Relaxed point defects in TaCu3Te2Se2 (Cmm2)

Each is one defect in a periodic cell, named by the atoms that it adds and removes. Nearby atoms may have rearranged, and its site needn't be the most stable one. Unless it was free, the lattice is the bulk crystal's, which may come from another functional.

As in place of one Se atom (AsCu36Se23Ta12Te24, charge -1), relaxed in r2SCAN:
96
Lattice="-8.1397 0 -11.5952 8.1397 0 -11.5952 4.0699 -12.522 -5.7976" pbc="T T T"
Cu 4.07 -12.448 -26.038
As 4.067 -10.49 -24.624
Cu 2.078 -10.436 -23.257
Cu 6.061 -10.434 -23.258
Ta 4.068 -12.49 -23.221
Ta -0.001 -8.358 -23.187
Cu 2.031 -6.263 -23.203
Te 1.891 -12.517 -21.663
Te 6.248 -12.518 -21.667
Te 2.172 -8.359 -21.677
Te 5.972 -8.361 -21.672
Te 1.906 -4.171 -21.658
Cu 0.012 -8.341 -20.262
Cu 4.078 -4.173 -20.259
Se 4.062 -10.538 -18.806
Se 0 -10.337 -18.804
Se 8.133 -10.335 -18.804
Se -0.006 -6.354 -18.793
Se 4.063 -6.168 -18.799
Se 4.052 -2.186 -18.796
Se -0.008 -1.992 -18.828
Cu -2.036 -10.44 -17.425
Cu 2.033 -10.437 -17.418
Cu 6.096 -10.434 -17.429
Cu 10.165 -10.442 -17.418
Ta -0.003 -8.349 -17.392
Ta 8.142 -8.349 -17.391
Cu -2.039 -6.266 -17.398
Cu 2.03 -6.26 -17.411
Cu 6.097 -6.264 -17.414
Ta -4.065 -4.176 -17.388
Ta 4.064 -4.175 -17.391
Cu -2.022 -2.084 -17.418
Cu 2.006 -2.088 -17.418
Te -1.915 -12.516 -15.867
Te 10.051 -12.52 -15.865
Te -2.166 -8.363 -15.86
Te 2.168 -8.35 -15.868
Te 5.975 -8.354 -15.867
Te 10.309 -8.359 -15.862
Te -1.897 -4.171 -15.866
Te 1.901 -4.172 -15.864
Te 6.237 -4.171 -15.871
Cu 0.007 -8.349 -14.463
Cu 8.144 -8.349 -14.461
Cu -4.059 -4.182 -14.46
Cu 4.073 -4.18 -14.463
Cu 0.005 -0.009 -14.476
Se 4.062 -10.533 -13.009
Se -0.012 -10.336 -13.007
Se 8.143 -10.338 -13.005
Se -0.011 -6.358 -13.001
Se 8.136 -6.358 -12.996
Se -4.077 -6.17 -12.995
Se 4.068 -6.171 -13
Se -4.075 -2.187 -13.005
Se 4.061 -2.189 -13.002
Se -0.004 -1.996 -13.006
Se 8.136 -2.003 -13.006
Cu 2.022 -10.439 -11.633
Cu 6.102 -10.436 -11.637
Ta -0.001 -8.356 -11.594
Cu -2.043 -6.266 -11.61
Cu 2.028 -6.266 -11.624
Cu 6.102 -6.266 -11.608
Ta -4.072 -4.176 -11.595
Ta 4.071 -4.18 -11.594
Cu -6.106 -2.084 -11.614
Cu -2.038 -2.089 -11.63
Cu 2.025 -2.094 -11.62
Cu 6.097 -2.084 -11.619
Ta -0.001 -0.005 -11.602
Ta 8.137 -0.01 -11.597
Te 6.239 -12.52 -10.08
Te 2.17 -8.354 -10.071
Te 5.973 -8.359 -10.063
Te -1.901 -4.172 -10.073
Te 1.905 -4.181 -10.068
Te 6.237 -4.171 -10.068
Te -2.167 -0.004 -10.073
Te 2.171 0.001 -10.079
Cu 0 -8.342 -8.668
Cu 4.074 -4.177 -8.661
Cu 0.007 -0.003 -8.671
Se 4.063 -10.535 -7.207
Se -0.004 -6.354 -7.2
Se 4.068 -6.171 -7.197
Se 4.073 -2.188 -7.199
Se -0.004 -1.994 -7.207
Cu 2.034 -6.267 -5.812
Cu -2.044 -2.087 -5.833
Cu 2.033 -2.09 -5.823
Ta -0.002 -0.001 -5.8
Te 1.907 -4.175 -4.266
Te -2.168 -0.002 -4.278
Cu 0.005 -0.006 -2.872

As in place of one Se atom (AsCu36Se23Ta12Te24, charge +1), relaxed in r2SCAN:
96
Lattice="-8.1397 0 -11.5952 8.1397 0 -11.5952 4.0699 -12.522 -5.7976" pbc="T T T"
Cu 4.025 -12.514 -26.06
As 4.069 -10.53 -24.601
Cu 2.046 -10.433 -23.274
Cu 6.076 -10.435 -23.271
Ta 4.074 -12.519 -23.159
Cu 2.027 -6.256 -23.248
Te 2.165 -8.358 -21.694
Te 5.976 -8.349 -21.691
Te 1.9 -4.177 -21.662
Cu 4.072 -12.52 -20.253
Cu 0.004 -8.344 -20.278
Cu 4.078 -4.17 -20.266
Se 4.057 -10.526 -18.81
Se -0.011 -10.333 -18.822
Se 8.132 -10.336 -18.822
Se 0.001 -6.365 -18.829
Se 4.065 -6.162 -18.82
Se 4.062 -2.185 -18.802
Se -0.002 -1.979 -18.78
Cu -2.043 -10.433 -17.453
Cu 2.02 -10.433 -17.451
Cu 6.093 -10.43 -17.455
Cu 10.163 -10.429 -17.458
Cu -2.046 -6.261 -17.455
Cu 2.028 -6.256 -17.459
Cu 6.1 -6.259 -17.455
Ta 4.061 -12.517 -17.398
Ta 12.194 -12.503 -17.391
Ta -0.003 -8.345 -17.407
Ta 8.136 -8.347 -17.406
Ta 4.075 -4.178 -17.398
Cu -2.06 -2.08 -17.41
Cu 2.052 -2.085 -17.395
Te 1.891 -12.519 -15.879
Te 6.233 -12.515 -15.885
Te 10.018 -12.514 -15.882
Te -2.166 -8.343 -15.881
Te 2.165 -8.346 -15.886
Te 5.97 -8.346 -15.885
Te 10.308 -8.347 -15.889
Te -1.912 -4.182 -15.87
Te 1.907 -4.186 -15.868
Te 6.248 -4.175 -15.883
Te -1.935 -12.499 -15.84
Te -2.176 0.001 -15.845
Te 2.178 -0.002 -15.837
Cu 4.069 -12.514 -14.473
Cu 0.008 -8.342 -14.475
Cu 8.142 -8.34 -14.481
Cu -4.077 -4.173 -14.472
Cu 4.083 -4.17 -14.477
Se 4.058 -10.532 -13.012
Se -0.003 -10.329 -13.009
Se 8.135 -10.331 -13.021
Se -0.001 -6.35 -13.023
Se 8.135 -6.353 -13.023
Se -4.081 -6.156 -13.024
Se 4.063 -6.154 -13.021
Se -4.099 -2.182 -13.009
Se 4.067 -2.178 -13.018
Se -0.013 -1.986 -13.012
Se 8.146 -1.977 -12.998
Cu 6.099 -10.436 -11.655
Cu -2.043 -6.256 -11.664
Cu 2.03 -6.253 -11.653
Cu 6.098 -6.256 -11.656
Cu -2.056 -2.081 -11.653
Cu 2.025 -2.081 -11.651
Cu 6.098 -2.08 -11.657
Cu 2.024 -10.433 -11.628
Ta 0.013 -8.335 -11.604
Ta 8.129 -8.342 -11.61
Ta -4.078 -4.172 -11.6
Ta 4.068 -4.168 -11.604
Cu -6.11 -2.079 -11.602
Te 5.965 -8.351 -10.09
Te 2.176 -8.343 -10.082
Te -1.904 -4.171 -10.089
Te 1.903 -4.167 -10.083
Te 6.242 -4.171 -10.089
Cu 4.08 -12.519 -8.673
Cu 0.005 -8.346 -8.681
Cu 4.078 -4.168 -8.678
Se 4.064 -10.525 -7.222
Se -0.008 -6.362 -7.23
Se 4.062 -6.156 -7.23
Se 4.069 -2.185 -7.217
Se -0.009 -1.984 -7.226
Cu 2.027 -6.258 -5.86
Cu 2.026 -2.084 -5.857
Ta 4.062 -4.174 -5.806
Cu -2.04 -2.085 -5.85
Ta -0.003 0.001 -5.804
Te 1.893 -4.17 -4.292
Te -2.168 -0.005 -4.276
Te 2.171 -0.004 -4.288

As in place of one Se atom (AsCu36Se23Ta12Te24, atomic moments summing to 0.7 μB), loosely relaxed in r2SCAN:
96
Lattice="-8.1397 0 -11.5952 8.1397 0 -11.5952 4.0699 -12.522 -5.7976" pbc="T T T"
Cu 4.062 -12.519 -26.038
As 4.074 -10.508 -24.581
Cu 2.048 -10.454 -23.284
Cu 6.088 -10.461 -23.281
Cu 2.027 -6.263 -23.249
Ta 4.076 -12.511 -23.139
Te 2.174 -8.366 -21.709
Te 5.969 -8.362 -21.707
Te 1.898 -4.188 -21.663
Te 1.887 -12.517 -21.636
Cu 0.016 -8.352 -20.272
Cu 4.077 -4.176 -20.263
Se 4.054 -10.534 -18.801
Se -0.007 -10.344 -18.815
Se 8.127 -10.345 -18.816
Se -0.002 -6.365 -18.818
Se 4.064 -6.175 -18.82
Se 4.063 -2.19 -18.798
Se 0.002 -1.981 -18.758
Cu 2.029 -6.265 -17.452
Cu 6.096 -6.266 -17.451
Ta 12.202 -12.51 -17.387
Cu -2.044 -10.435 -17.447
Cu 2.019 -10.443 -17.433
Cu 6.09 -10.437 -17.445
Cu 10.158 -10.437 -17.45
Ta -0.001 -8.353 -17.402
Ta 8.134 -8.352 -17.405
Cu -2.038 -6.27 -17.431
Ta -4.066 -4.182 -17.393
Ta 4.068 -4.187 -17.398
Cu -2.047 -2.085 -17.387
Cu 2.053 -2.085 -17.383
Te -1.917 -12.506 -15.855
Te 10.035 -12.514 -15.865
Te -2.163 -8.356 -15.873
Te 2.17 -8.352 -15.886
Te 5.969 -8.352 -15.883
Te 10.306 -8.352 -15.887
Te -1.902 -4.191 -15.865
Te 1.905 -4.195 -15.871
Te 6.241 -4.186 -15.882
Te 2.186 0 -15.832
Cu 0.012 -8.353 -14.468
Cu 8.144 -8.35 -14.472
Cu -4.07 -4.176 -14.464
Cu 4.078 -4.178 -14.466
Cu 0.002 -0.01 -14.451
Se 4.058 -10.538 -13.006
Se 0.018 -10.344 -12.999
Se 8.121 -10.344 -13.007
Se 0.001 -6.357 -13.015
Se 8.127 -6.358 -13.015
Se -4.078 -6.167 -13.018
Se 4.059 -6.167 -13.007
Se -4.095 -2.185 -13
Se 4.059 -2.187 -13.004
Se -0.01 -2 -13.008
Se 8.136 -1.987 -12.991
Cu 2.038 -10.438 -11.61
Cu 6.088 -10.436 -11.638
Ta 0.013 -8.345 -11.601
Ta 8.128 -8.348 -11.605
Cu -2.043 -6.263 -11.649
Cu 2.028 -6.26 -11.634
Cu 6.091 -6.263 -11.634
Ta -4.079 -4.18 -11.597
Ta 4.065 -4.177 -11.593
Cu -6.121 -2.09 -11.601
Cu -2.051 -2.092 -11.648
Cu 2.019 -2.093 -11.63
Cu 6.092 -2.085 -11.634
Ta -0.009 -0.006 -11.597
Te 5.97 -8.352 -10.073
Te 2.174 -8.345 -10.068
Te -1.904 -4.179 -10.087
Te 1.9 -4.178 -10.069
Te 6.238 -4.176 -10.077
Te -2.178 -0.011 -10.078
Te 2.165 -0.001 -10.082
Cu -0.005 -8.354 -8.679
Cu 4.076 -4.173 -8.664
Cu 0.001 -0.003 -8.668
Se 4.06 -10.528 -7.216
Se -0.013 -6.365 -7.228
Se 4.069 -6.17 -7.216
Se 4.077 -2.187 -7.199
Se -0.004 -1.999 -7.215
Cu 2.026 -6.265 -5.857
Cu -2.04 -2.094 -5.842
Cu 2.031 -2.092 -5.84
Ta -0.001 -0.009 -5.801
Te 1.9 -4.183 -4.286
Te -2.167 -0.014 -4.274
Te 2.171 -0.005 -4.282
Cu 0.008 -0.003 -2.869
